Relaxed crystal structures

KICl (I4/mmm), relaxed in r2SCAN+rVV10:
{"group": "I4/mmm", "cell": {"a": 4.352, "c": 22.788}, "sites": [["K", "4e", 0, 0, 0.3305], ["I", "4e", 0, 0, 0.0607], ["Cl", "4e", 0, 0, 0.1933]]}

TlICl (R-3m), relaxed in r2SCAN+rVV10:
{"group": "R-3m", "cell": {"a": 5.168, "c": 33.638}, "sites": [["Tl", "6c", 0, 0, 0.2229], ["I", "6c", 0, 0, 0.0409], ["Cl", "6c", 0, 0, 0.1322]]}

AgBrCl (I4/mmm), relaxed in r2SCAN+rVV10:
{"group": "I4/mmm", "cell": {"a": 3.791, "c": 21.757}, "sites": [["Ag", "4e", 0, 0, 0.3224], ["Br", "4e", 0, 0, 0.0537], ["Cl", "4e", 0, 0, 0.1898]]}

TlICl (P4/nmm), relaxed in r2SCAN+rVV10:
{"group": "P4/nmm", "origin": 2, "cell": {"a": 5.71, "c": 12.673}, "sites": [["Tl", "4f", 0.75, 0.25, 0.1432], ["Cl", "2c", 0.25, 0.25, 0.0248], ["I", "2c", 0.25, 0.25, 0.318], ["I", "2c", 0.25, 0.25, 0.5394], ["Cl", "2c", 0.25, 0.25, 0.7529]]}

TlICl (P21/c), relaxed in r2SCAN+rVV10:
{"group": "P2_1/c", "cell": {"a": 11.351, "b": 4.398, "c": 8.882, "beta": 101.4}, "sites": [["Tl", "4e", 0.6623, 0.2494, 0.1659], ["I", "4e", 0.1162, 0.1045, 0.0287], ["Cl", "4e", 0.3883, 0.2576, 0.0969]]}

TlICl (C2/c), relaxed in r2SCAN+rVV10:
{"group": "I2/a", "cell": {"a": 7.254, "b": 16.201, "c": 7.51, "beta": 93.64}, "sites": [["Tl", "4e", 0.25, 0.1246, 0], ["Tl", "4e", 0.25, 0.5927, 0], ["I", "8f", 0.5149, 0.2074, 0.8184], ["Cl", "8f", 0.42, 0.0347, 0.2302]]}

TlICl (P4/nmm), relaxed in r2SCAN+rVV10:
{"group": "P4/nmm", "origin": 2, "cell": {"a": 4.38, "c": 22.816}, "sites": [["Tl", "2c", 0.25, 0.25, 0.7765], ["Cl", "2c", 0.25, 0.25, 0.9116], ["Tl", "2c", 0.25, 0.25, 0.0621], ["Cl", "2c", 0.25, 0.25, 0.1924], ["I", "2c", 0.25, 0.25, 0.3247], ["I", "2c", 0.25, 0.25, 0.444]]}
